Relaxed structures from a DFT study of Bi on As's site at the antiphase boundary on (110) in AlAs (F-43m)

They can include metastable forms and reference structures, such as a clean host or a free molecule. Learned potentials proposed many of the starting structures, and made any amorphous part.

A guest at one site (Al108As107Bi), relaxed in r2SCAN:
216
Lattice="0 11.3577 0 -12.0466 0 0 0 0 36.3408" pbc="T T T"
Al -10.039 3.062 0.859
Al -6.026 3.058 0.89
Al -2.006 3.058 0.89
As -8.031 4.481 0.873
As -4.016 4.469 0.869
As -0.001 4.481 0.873
Al -10.039 8.747 0.891
Al -6.017 8.751 0.883
Al -2.015 8.751 0.883
As -8.031 10.163 0.875
As -4.016 10.173 0.874
As -0.002 10.163 0.875
Al -8.026 0.225 2.876
Al -4.016 0.218 2.886
Al -0.005 0.225 2.876
As -10.039 1.643 2.87
As -6.022 1.64 2.914
As -2.01 1.64 2.914
Al -8.016 5.929 2.855
Al -4.016 5.887 2.863
Al -0.016 5.929 2.855
As -10.039 7.325 2.907
As -6.003 7.322 2.89
As -2.029 7.322 2.89
Al -10.04 3.198 4.777
As -8.003 4.534 4.85
As -0.03 4.534 4.849
As -8.011 10.127 4.843
As -0.02 10.127 4.844
Al -6.024 3.085 4.912
Al -2.009 3.085 4.912
As -4.016 4.489 4.869
Al -10.039 8.747 4.927
Al -6.008 8.73 4.912
Al -2.023 8.73 4.912
As -4.015 10.159 4.882
Bi -10.04 1.486 6.867
As -5.983 1.563 6.886
As -2.051 1.563 6.886
As -10.039 7.22 6.894
As -6.022 7.21 6.9
As -2.009 7.21 6.9
Al -4.017 0.083 6.991
Al -4.015 5.748 6.988
Al -12.042 5.754 6.993
Al -8.035 5.755 6.993
Al -7.838 11.309 6.986
Al -0.195 11.309 6.986
Al -12.044 4.187 9.002
Al -8.033 4.187 9.002
Al -4.015 4.163 8.976
Al -7.988 9.802 8.999
Al -4.016 9.841 8.975
Al -0.045 9.802 9
As -6.029 2.71 9.064
As -2.002 2.71 9.064
As -5.995 8.347 9.087
As -2.038 8.347 9.087
As -10.04 8.397 9.056
As -10.039 2.787 9.225
Al -6.025 1.172 11.027
Al -2.007 1.172 11.027
Al -10.039 6.863 11.031
Al -10.039 1.189 11.085
As -4.016 5.419 11.094
As -8.021 5.47 11.099
As -0.011 5.47 11.099
Al -6.003 6.841 11.059
Al -2.029 6.84 11.059
As -12.043 11.129 11.075
As -8.035 11.129 11.075
As -4.016 11.127 11.075
As -6.03 2.611 13.036
As -2.002 2.611 13.036
As -10.039 8.302 13.037
As -6.018 8.304 13.044
As -2.014 8.304 13.044
As -10.039 2.619 13.085
Al -8.032 4.037 13.079
Al -4.016 4.015 13.084
Al 0 4.037 13.079
Al -8.031 9.716 13.07
Al -4.016 9.723 13.077
Al -0.001 9.716 13.07
Al -10.039 1.196 15.085
Al -6.028 1.197 15.058
Al -2.004 1.197 15.058
As -8.03 5.462 15.075
As -4.016 5.456 15.07
As -0.002 5.462 15.075
Al -10.039 6.878 15.054
Al -6.021 6.878 15.059
Al -2.01 6.878 15.059
As -8.032 11.135 15.073
As -4.016 11.144 15.074
As 0 11.135 15.073
As -10.039 2.622 17.088
As -6.025 2.62 17.069
As -2.007 2.62 17.069
Al -8.031 4.041 17.073
Al -4.016 4.039 17.07
Al -0.001 4.041 17.073
As -10.039 8.297 17.07
As -6.022 8.298 17.072
As -2.01 8.298 17.072
Al -8.031 9.715 17.071
Al -4.016 9.72 17.07
Al -0.001 9.715 17.071
Al -10.039 1.199 19.093
Al -6.025 1.2 19.082
Al -2.008 1.201 19.082
As -8.031 5.463 19.07
As -4.016 5.46 19.068
As -0.001 5.463 19.07
Al -10.039 6.879 19.083
Al -6.023 6.879 19.085
Al -2.009 6.879 19.085
As -8.031 11.139 19.068
As -4.016 11.142 19.067
As -0.001 11.139 19.068
As -10.039 2.624 21.106
As -6.024 2.622 21.1
As -2.008 2.623 21.1
Al -8.031 4.039 21.065
Al -4.016 4.038 21.064
Al -0.001 4.039 21.065
As -10.039 8.302 21.1
As -6.023 8.302 21.101
As -2.009 8.302 21.101
Al -8.031 9.717 21.064
Al -4.016 9.719 21.064
Al -0.001 9.717 21.064
Al -10.039 1.18 23.105
Al -6.024 1.181 23.102
Al -2.008 1.181 23.102
As -8.031 5.457 23.054
As -4.016 5.456 23.053
As -0.001 5.457 23.054
Al -10.039 6.86 23.102
Al -6.023 6.86 23.102
Al -2.009 6.86 23.102
As -8.032 11.134 23.053
As -4.016 11.135 23.053
As -0.001 11.134 23.053
As -10.039 2.717 25.062
As -6.024 2.717 25.062
As -2.008 2.717 25.062
As -10.039 8.396 25.062
As -6.024 8.396 25.062
As -2.009 8.396 25.062
Al -8.032 4.176 25.154
Al -4.016 4.176 25.154
Al -0.001 4.176 25.154
Al -8.031 9.855 25.154
Al -4.016 9.855 25.154
Al -0.001 9.855 25.154
Al -8.032 0.087 27.132
Al -4.016 0.088 27.132
Al -0.001 0.087 27.132
Al -8.031 5.767 27.132
Al -4.016 5.766 27.132
Al -0.001 5.767 27.132
As -10.039 1.546 27.224
As -6.024 1.546 27.224
As -2.008 1.546 27.224
As -10.039 7.225 27.224
As -6.024 7.225 27.224
As -2.009 7.225 27.224
Al -10.039 3.083 29.18
Al -6.024 3.082 29.184
Al -2.008 3.082 29.184
As -8.032 4.486 29.232
As -4.016 4.485 29.233
As -0.001 4.486 29.232
Al -10.039 8.761 29.183
Al -6.023 8.761 29.183
Al -2.009 8.761 29.183
As -8.031 10.164 29.233
As -4.016 10.166 29.233
As -0.001 10.164 29.233
Al -8.031 0.224 31.221
Al -4.016 0.225 31.223
Al -0.001 0.224 31.221
As -10.039 1.639 31.179
As -6.024 1.641 31.187
As -2.008 1.641 31.187
Al -8.031 5.905 31.221
Al -4.016 5.903 31.222
Al -0.001 5.905 31.22
As -10.039 7.319 31.186
As -6.023 7.319 31.185
As -2.009 7.319 31.185
Al -10.039 3.065 33.19
Al -6.025 3.064 33.202
Al -2.007 3.064 33.202
As -8.032 4.483 33.217
As -4.016 4.48 33.219
As 0 4.483 33.217
Al -10.039 8.74 33.204
Al -6.023 8.741 33.202
Al -2.01 8.741 33.202
As -8.031 10.156 33.217
As -4.016 10.16 33.22
As -0.001 10.156 33.217
Al -8.032 0.222 35.213
Al -4.016 0.23 35.214
Al -0.001 0.222 35.213
As -10.039 1.641 35.195
As -6.027 1.644 35.215
As -2.006 1.644 35.215
Al -8.03 5.903 35.216
Al -4.016 5.901 35.217
Al -0.002 5.903 35.216
As -10.039 7.323 35.22
As -6.022 7.323 35.216
As -2.01 7.323 35.216

A guest at one site (Al108As107Bi), relaxed in r2SCAN:
216
Lattice="0 11.3577 0 -12.0466 0 0 0 0 36.3408" pbc="T T T"
As 0 4.472 0.829
Al -10.034 3.056 0.893
Al -6.023 3.053 0.898
Al -2.013 3.056 0.893
As -8.03 4.474 0.879
As -4.017 4.474 0.879
Al -6.024 8.715 0.883
Al -10.024 8.758 0.872
Al -2.024 8.758 0.872
As -8.01 10.152 0.854
As -4.037 10.152 0.854
As 0 10.157 0.874
Al 0 6.004 2.733
Al -8.014 0.19 2.863
Al -4.033 0.19 2.863
Al 0 0.21 2.882
As -10.015 1.597 2.89
As -6.023 1.631 2.918
As -2.032 1.597 2.89
Al -8.033 5.894 2.876
Al -4.014 5.894 2.876
As -6.024 7.309 2.916
As -10.012 7.355 2.89
As -2.035 7.355 2.89
Al -9.892 2.956 4.937
Al -2.157 2.956 4.938
Al -6.024 3.078 4.925
As -8.002 4.489 4.88
As -4.046 4.489 4.88
Bi -0.001 4.488 4.903
Al -6.023 8.742 4.931
Al -10.037 8.757 4.929
Al -2.009 8.757 4.929
As -8.025 10.155 4.878
As -4.022 10.155 4.878
As 0 10.157 4.878
As -10.01 1.481 6.927
As -6.024 1.543 6.893
As -2.038 1.481 6.927
As -6.023 7.211 6.903
As -10.022 7.259 6.932
As -2.024 7.259 6.932
Al -7.998 0.043 7.005
Al -4.05 0.043 7.006
Al -0.001 0.061 6.99
Al -8.036 5.757 6.994
Al -4.009 5.757 6.994
Al 0.001 5.886 7.166
Al -8.032 4.169 8.974
Al -4.015 4.169 8.974
Al 0 4.177 9.019
Al -8.001 9.846 9.002
Al -4.047 9.846 9.002
Al -0.001 9.858 8.991
As -10.038 2.708 9.062
As -6.023 2.711 9.061
As -2.009 2.708 9.062
As -10.022 8.422 9.099
As -6.024 8.358 9.084
As -2.027 8.423 9.099
Al -10.038 1.186 11.035
Al -6.024 1.193 11.038
Al -2.009 1.186 11.035
Al -6.024 6.836 11.043
Al -10.038 6.86 11.04
Al -2.01 6.86 11.04
As -8.038 5.444 11.081
As -4.01 5.444 11.081
As -0.001 5.453 11.117
As -8.026 11.145 11.089
As -4.021 11.145 11.089
As 0 11.143 11.087
As -10.04 2.622 13.043
As -6.024 2.63 13.042
As -2.007 2.622 13.043
As -10.038 8.305 13.041
As -6.024 8.299 13.033
As -2.009 8.305 13.041
Al -8.036 4.039 13.078
Al -4.012 4.039 13.078
Al -0.001 4.038 13.099
Al -8.03 9.72 13.074
Al -4.018 9.72 13.074
Al 0 9.72 13.074
Al -10.039 1.2 15.058
Al -6.024 1.204 15.056
Al -2.009 1.2 15.058
As -8.032 5.467 15.071
As -4.015 5.467 15.071
As -0.001 5.468 15.086
Al -10.039 6.885 15.059
Al -6.024 6.883 15.055
Al -2.009 6.885 15.059
As -8.03 11.142 15.072
As -4.018 11.142 15.072
As -0.001 11.141 15.072
As -10.039 2.623 17.069
As -6.024 2.625 17.068
As -2.009 2.623 17.069
Al -8.032 4.044 17.068
Al -4.016 4.044 17.068
Al -0.001 4.043 17.077
As -10.039 8.304 17.072
As -6.024 8.302 17.069
As -2.009 8.304 17.071
Al -8.031 9.723 17.07
Al -4.017 9.722 17.07
Al -0.001 9.722 17.07
Al -10.039 1.204 19.082
Al -6.024 1.205 19.081
Al -2.009 1.204 19.082
As -8.032 5.465 19.066
As -4.016 5.465 19.066
As -0.001 5.466 19.071
Al -10.039 6.883 19.083
Al -6.024 6.882 19.081
Al -2.009 6.883 19.083
As -8.031 11.145 19.067
As -4.017 11.145 19.067
As -0.001 11.145 19.067
As -10.039 2.626 21.099
As -6.024 2.626 21.098
As -2.009 2.626 21.098
Al -8.032 4.042 21.062
Al -4.016 4.042 21.062
Al -0.001 4.041 21.064
As -10.039 8.305 21.098
As -6.024 8.304 21.098
As -2.009 8.305 21.098
Al -8.031 9.72 21.062
Al -4.017 9.72 21.062
Al -0.001 9.721 21.062
Al -10.039 1.183 23.1
Al -6.024 1.183 23.1
Al -2.009 1.183 23.1
As -8.032 5.458 23.051
As -4.016 5.458 23.051
As -0.001 5.459 23.051
Al -10.039 6.862 23.1
Al -6.024 6.862 23.1
Al -2.009 6.862 23.1
As -8.031 11.137 23.051
As -4.017 11.137 23.051
As -0.001 11.137 23.052
As -10.04 2.718 25.059
As -6.024 2.718 25.059
As -2.009 2.718 25.059
Al -0.001 4.176 25.15
As -10.039 8.397 25.059
As -6.024 8.396 25.06
As -2.009 8.397 25.059
Al -8.032 4.177 25.151
Al -4.016 4.177 25.151
Al -8.031 9.855 25.151
Al -4.017 9.855 25.151
Al -0.001 9.856 25.152
Al -8.031 0.087 27.129
Al -4.017 0.087 27.129
Al -0.001 0.087 27.13
Al -8.032 5.765 27.13
Al -4.016 5.765 27.13
Al -0.001 5.767 27.125
As -10.039 1.545 27.221
As -6.024 1.547 27.222
As -2.009 1.545 27.221
As -10.039 7.225 27.221
As -6.024 7.223 27.222
As -2.008 7.225 27.221
Al -10.039 3.079 29.181
Al -6.024 3.081 29.182
Al -2.009 3.079 29.181
As -8.032 4.484 29.231
As -4.016 4.484 29.231
As -0.001 4.483 29.222
Al -10.039 8.76 29.18
Al -6.024 8.758 29.181
Al -2.009 8.76 29.18
As -8.031 10.163 29.229
As -4.017 10.163 29.229
As -0.001 10.163 29.23
Al -8.03 0.221 31.218
Al -4.018 0.221 31.218
Al -0.001 0.22 31.221
As -10.039 1.635 31.182
As -6.024 1.639 31.184
As -2.009 1.635 31.182
Al -8.033 5.902 31.22
Al -4.015 5.902 31.22
Al -0.001 5.902 31.206
As -10.04 7.318 31.181
As -6.024 7.316 31.184
As -2.008 7.318 31.181
Al -10.039 3.056 33.198
Al -6.024 3.065 33.198
Al -2.008 3.056 33.198
As -8.035 4.476 33.215
As -4.013 4.476 33.215
As -0.001 4.473 33.192
Al -10.038 8.738 33.2
Al -6.024 8.736 33.202
Al -2.009 8.738 33.2
As -8.03 10.156 33.215
As -4.018 10.156 33.215
As 0 10.156 33.219
Al -8.025 0.226 35.208
Al -4.023 0.226 35.208
Al 0 0.222 35.217
As -10.038 1.64 35.216
As -2.009 1.64 35.216
As -6.024 1.651 35.212
Al -8.035 5.892 35.215
Al -4.012 5.892 35.215
Al 0 5.895 35.182
As -10.04 7.317 35.211
As -6.024 7.304 35.21
As -2.008 7.317 35.211

A guest at one site (Al108As107Bi), relaxed in r2SCAN:
216
Lattice="0 11.3577 0 -12.0466 0 0 0 0 36.3408" pbc="T T T"
Al -10.039 3.159 0.754
Al -6.025 3.05 0.894
Al -2.007 3.05 0.894
As -8.004 4.513 0.858
As -4.016 4.467 0.881
As -0.028 4.513 0.859
Al -10.039 8.722 0.897
Al -6.003 8.704 0.877
Al -2.028 8.704 0.877
As -8.007 10.108 0.852
As -4.016 10.149 0.884
As -0.025 10.108 0.853
Al -7.883 0.093 2.888
Al -0.149 0.094 2.888
Al -4.016 0.213 2.89
Bi -10.039 1.63 2.942
As -5.994 1.638 2.925
As -2.038 1.638 2.925
Al -8.028 5.904 2.885
Al -4.016 5.884 2.885
Al -0.003 5.904 2.885
As -10.039 7.314 2.922
As -6.015 7.311 2.92
As -2.017 7.311 2.92
Al -6.024 3.073 4.941
Al -2.008 3.073 4.941
As -7.999 4.53 4.91
As -4.016 4.478 4.887
As -0.032 4.53 4.91
Al -10.039 8.743 4.935
As -8.003 10.113 4.918
As -0.028 10.113 4.918
As -4.016 10.152 4.886
Al -6.003 8.719 4.955
Al -2.029 8.719 4.955
Al -10.039 3.202 5.095
As -6.022 1.541 6.902
As -2.009 1.541 6.902
As -10.039 1.567 6.943
As -10.039 7.223 6.911
As -6.005 7.212 6.932
As -2.026 7.213 6.932
Al -8.032 0.09 6.992
Al -4.016 0.077 6.989
Al 0 0.09 6.992
Al -4.016 5.736 7.007
Al -8.019 5.781 7.019
Al -0.013 5.781 7.019
Al -12.042 4.172 8.988
Al -8.037 4.172 8.988
Al -4.016 4.157 8.984
Al -12.044 9.861 8.977
Al -8.034 9.861 8.977
Al -4.016 9.865 8.984
As -10.039 2.712 9.116
As -6.029 2.708 9.07
As -2.003 2.708 9.07
As -10.039 8.399 9.071
As -6.02 8.407 9.08
As -2.012 8.407 9.08
Al -6.027 1.181 11.035
Al -2.005 1.181 11.035
Al -10.039 6.863 11.033
Al -6.022 6.865 11.035
Al -2.01 6.865 11.035
Al -10.039 1.177 11.061
As -8.029 5.461 11.084
As -4.016 5.456 11.076
As -0.003 5.461 11.084
As -8.032 11.131 11.086
As -4.016 11.141 11.086
As 0 11.131 11.086
As -6.024 2.627 13.035
As -2.008 2.627 13.035
As -10.039 8.303 13.038
As -6.022 8.304 13.04
As -2.01 8.304 13.04
As -10.039 2.629 13.051
Al -8.031 4.044 13.074
Al -4.016 4.043 13.069
Al -0.001 4.044 13.074
Al -8.03 9.717 13.075
Al -4.016 9.722 13.073
Al -0.001 9.717 13.075
Al -10.039 1.204 15.062
Al -6.024 1.205 15.052
Al -2.008 1.205 15.052
As -8.031 5.467 15.071
As -4.016 5.464 15.068
As -0.001 5.467 15.071
Al -10.039 6.883 15.055
Al -6.023 6.883 15.056
Al -2.009 6.883 15.056
As -8.031 11.144 15.069
As -4.016 11.146 15.068
As -0.001 11.144 15.069
As -10.039 2.625 17.071
As -6.024 2.624 17.066
As -2.008 2.624 17.066
Al -8.031 4.044 17.067
Al -4.016 4.043 17.066
Al -0.001 4.044 17.067
As -10.039 8.304 17.066
As -6.023 8.304 17.067
As -2.009 8.304 17.067
Al -8.031 9.723 17.066
Al -4.016 9.724 17.066
Al -0.001 9.723 17.066
Al -10.039 1.204 19.081
Al -6.024 1.204 19.078
Al -2.008 1.204 19.078
As -8.031 5.466 19.064
As -4.016 5.465 19.063
As -0.001 5.466 19.064
Al -10.039 6.883 19.079
Al -6.023 6.883 19.079
Al -2.009 6.883 19.079
As -8.031 11.144 19.064
As -4.016 11.145 19.064
As -0.001 11.144 19.064
As -10.039 2.626 21.096
As -6.024 2.625 21.095
As -2.008 2.625 21.095
Al -8.031 4.041 21.059
Al -4.016 4.041 21.059
Al -0.001 4.041 21.059
As -10.039 8.304 21.095
As -6.023 8.304 21.095
As -2.009 8.304 21.095
Al -8.031 9.72 21.059
Al -4.016 9.72 21.059
Al -0.001 9.72 21.059
As -8.031 5.458 23.048
As -4.016 5.457 23.049
As -0.001 5.458 23.048
As -8.031 11.136 23.048
As -4.016 11.136 23.048
As -0.001 11.136 23.048
Al -10.039 1.181 23.095
Al -6.024 1.182 23.097
Al -2.008 1.182 23.097
Al -10.039 6.861 23.097
Al -6.023 6.861 23.097
Al -2.009 6.861 23.097
As -10.039 2.717 25.052
As -6.024 2.716 25.057
As -2.008 2.716 25.057
Al -8.032 4.175 25.147
Al -4.016 4.174 25.148
Al 0 4.175 25.148
As -10.039 8.396 25.057
As -6.023 8.396 25.056
As -2.009 8.396 25.056
Al -8.031 9.854 25.149
Al -4.016 9.855 25.149
Al -0.001 9.854 25.149
Al -8.031 0.085 27.127
Al -4.016 0.085 27.128
Al -0.001 0.085 27.127
Al -8.031 5.765 27.125
Al -4.016 5.763 27.127
Al -0.001 5.765 27.125
As -10.039 1.544 27.213
As -6.024 1.544 27.22
As -2.008 1.544 27.22
As -10.039 7.222 27.218
As -6.023 7.222 27.217
As -2.009 7.222 27.217
Al -10.039 3.081 29.167
Al -6.025 3.079 29.179
Al -2.007 3.08 29.179
As -8.032 4.485 29.226
As -4.016 4.482 29.228
As 0 4.485 29.226
Al -10.039 8.755 29.18
Al -6.022 8.756 29.177
Al -2.01 8.756 29.177
As -8.031 10.158 29.226
As -4.016 10.162 29.228
As -0.001 10.158 29.226
Al -8.032 0.216 31.215
Al -4.016 0.225 31.215
Al 0 0.216 31.215
As -10.039 1.631 31.158
As -6.027 1.635 31.18
As -2.005 1.635 31.18
Al -8.03 5.899 31.218
Al -4.016 5.896 31.219
Al -0.001 5.899 31.218
As -10.039 7.315 31.185
As -6.022 7.315 31.18
As -2.01 7.315 31.18
Al -10.039 3.053 33.168
Al -6.028 3.051 33.2
Al -2.004 3.051 33.2
As -8.032 4.473 33.212
As -4.016 4.459 33.208
As 0 4.473 33.212
Al -10.039 8.738 33.202
Al -6.017 8.743 33.192
Al -2.015 8.743 33.192
As -8.03 10.154 33.216
As -4.016 10.165 33.213
As -0.002 10.154 33.216
Al -8.027 0.214 35.219
Al -4.016 0.212 35.224
Al -0.005 0.214 35.219
As -10.039 1.633 35.172
As -6.023 1.635 35.22
As -2.009 1.635 35.22
Al -8.015 5.915 35.198
Al -4.016 5.872 35.206
Al -0.017 5.915 35.198
As -10.039 7.315 35.213
As -6.001 7.312 35.192
As -2.03 7.312 35.192

A guest at one site (Al108As107Bi), relaxed in r2SCAN:
216
Lattice="0 11.3577 0 -12.0466 0 0 0 0 36.3408" pbc="T T T"
Al -9.895 2.936 0.907
Al -2.152 2.936 0.907
Al -6.024 3.053 0.904
As -8.003 4.478 0.89
As -4.045 4.478 0.89
Bi 0 4.476 0.889
Al -10.038 8.738 0.905
Al -6.024 8.722 0.905
Al -2.009 8.738 0.905
As -8.025 10.148 0.89
As -4.023 10.148 0.89
As 0 10.152 0.89
Al -8.011 0.187 2.914
Al -4.036 0.187 2.913
Al 0 0.207 2.896
As -6.024 1.631 2.928
Al -8.032 5.893 2.899
Al -4.015 5.893 2.898
As -6.024 7.308 2.931
As -10.014 1.59 2.962
As -2.033 1.591 2.961
Al 0 6.008 3.049
As -10.01 7.356 2.958
As -2.037 7.356 2.958
Al -10.034 3.076 4.941
Al -6.023 3.073 4.935
Al -2.013 3.076 4.941
As -8.03 4.481 4.89
As -4.017 4.481 4.89
As 0 4.481 4.945
As -8.006 10.158 4.918
As -4.041 10.158 4.918
As 0 10.162 4.898
Al -6.024 8.73 4.954
Al -10.021 8.779 4.963
Al -2.026 8.779 4.963
As -10.038 1.545 6.906
As -2.009 1.545 6.906
As -6.023 1.555 6.912
As -10.04 7.225 6.911
As -6.023 7.203 6.914
As -2.007 7.226 6.911
Al -8.024 0.093 7.008
Al -4.023 0.093 7.008
Al 0 0.087 6.997
Al -8.038 5.756 6.998
Al -4.009 5.756 6.998
Al 0 5.767 7.037
Al -8.036 4.174 8.98
Al -4.011 4.174 8.98
Al 0 4.175 9.003
Al -8.029 9.855 8.981
Al -4.017 9.855 8.981
Al 0 9.855 8.977
As -10.04 2.713 9.073
As -6.023 2.724 9.075
As -2.007 2.713 9.073
As -10.038 8.397 9.074
As -6.023 8.392 9.068
As -2.009 8.397 9.074
Al -10.039 1.179 11.032
Al -6.023 1.184 11.032
Al -2.008 1.179 11.032
Al -10.039 6.863 11.035
Al -6.023 6.861 11.031
Al -2.008 6.863 11.035
As -8.032 5.458 11.079
As -4.014 5.458 11.079
As 0 5.459 11.096
As -8.029 11.135 11.082
As -4.017 11.135 11.082
As 0 11.134 11.08
As -10.038 2.624 13.034
As -6.023 2.626 13.034
As -2.008 2.624 13.034
As -10.038 8.305 13.036
As -6.023 8.303 13.034
As -2.008 8.305 13.036
Al -8.031 4.041 13.069
Al -4.015 4.041 13.069
Al 0 4.039 13.079
Al -8.03 9.72 13.071
Al -4.016 9.72 13.071
Al 0 9.72 13.071
Al -10.038 1.203 15.051
Al -6.023 1.205 15.051
Al -2.008 1.203 15.051
As -8.031 5.465 15.065
As -4.015 5.465 15.065
As 0 5.466 15.071
Al -10.038 6.882 15.052
Al -6.023 6.882 15.05
Al -2.008 6.882 15.052
As -8.03 11.144 15.066
As -4.016 11.144 15.066
As 0 11.144 15.066
As -10.038 2.624 17.063
As -6.023 2.624 17.063
As -2.008 2.624 17.063
Al -8.031 4.043 17.063
Al -4.015 4.044 17.063
Al 0 4.043 17.065
As -10.038 8.303 17.064
As -6.023 8.302 17.063
As -2.008 8.303 17.064
Al -8.03 9.722 17.063
Al -4.016 9.722 17.063
Al 0 9.723 17.063
Al -10.038 1.203 19.075
Al -6.023 1.204 19.075
Al -2.008 1.203 19.075
As -8.031 5.465 19.06
As -4.015 5.465 19.06
As 0 5.466 19.06
Al -10.038 6.883 19.076
Al -6.023 6.882 19.076
Al -2.008 6.883 19.076
As -8.03 11.144 19.06
As -4.016 11.144 19.06
As 0 11.144 19.06
As -10.038 2.624 21.092
As -6.023 2.625 21.092
As -2.008 2.624 21.092
Al -8.031 4.041 21.056
Al -4.015 4.041 21.056
Al 0 4.04 21.053
As -10.038 8.304 21.092
As -6.023 8.303 21.092
As -2.008 8.304 21.092
Al -8.03 9.72 21.056
Al -4.016 9.72 21.056
Al 0 9.72 21.056
As -8.031 5.456 23.046
As -4.015 5.456 23.046
As 0 5.457 23.04
As -8.03 11.136 23.045
As -4.016 11.136 23.045
As 0 11.136 23.045
Al -10.038 1.182 23.094
Al -6.023 1.183 23.094
Al -2.008 1.182 23.094
Al -10.038 6.861 23.093
Al -6.023 6.86 23.094
Al -2.008 6.861 23.093
As -10.039 2.716 25.054
As -6.023 2.718 25.054
As -2.008 2.716 25.054
Al -8.031 4.176 25.147
Al -4.015 4.176 25.147
Al 0 4.176 25.137
As -10.038 8.397 25.051
As -6.023 8.394 25.054
As -2.008 8.397 25.051
Al -8.029 9.854 25.144
Al -4.017 9.854 25.144
Al 0 9.854 25.145
Al -8.029 0.084 27.123
Al -4.018 0.084 27.123
Al 0 0.082 27.126
Al -8.033 5.766 27.125
Al -4.014 5.766 27.125
Al 0 5.769 27.108
As -10.038 1.54 27.215
As -6.023 1.546 27.217
As -2.008 1.54 27.215
As -10.039 7.226 27.214
As -6.023 7.223 27.217
As -2.008 7.226 27.214
Al -10.039 3.075 29.174
Al -6.023 3.085 29.174
Al -2.008 3.075 29.174
As -8.035 4.482 29.224
As -4.012 4.482 29.224
As 0 4.479 29.198
Al -10.038 8.759 29.176
Al -6.023 8.756 29.178
Al -2.009 8.759 29.176
As -8.029 10.163 29.225
As -4.018 10.163 29.225
As 0 10.163 29.229
Al -8.024 0.228 31.21
Al -4.023 0.228 31.21
Al 0 0.223 31.219
As -10.038 1.638 31.182
As -6.023 1.649 31.179
As -2.009 1.638 31.182
Al -8.035 5.893 31.217
Al -4.012 5.893 31.217
Al 0 5.895 31.18
As -10.039 7.315 31.177
As -6.023 7.3 31.174
As -2.008 7.315 31.177
Al -10.034 3.055 33.205
Al -6.024 3.052 33.21
Al -2.013 3.055 33.205
As -8.03 4.473 33.22
As -4.017 4.473 33.22
As 0 4.472 33.166
Al -6.024 8.713 33.191
Al -10.022 8.758 33.182
Al -2.025 8.758 33.182
As -8.008 10.151 33.194
As -4.039 10.151 33.194
As 0 10.155 33.214
Al 0 6.005 35.068
Al -8.012 0.185 35.206
Al -4.035 0.185 35.206
Al 0 0.205 35.224
As -10.014 1.593 35.196
As -6.024 1.631 35.226
As -2.033 1.593 35.196
Al -8.033 5.891 35.22
Al -4.015 5.891 35.22
As -6.023 7.31 35.222
As -10.011 7.357 35.197
As -2.036 7.357 35.197
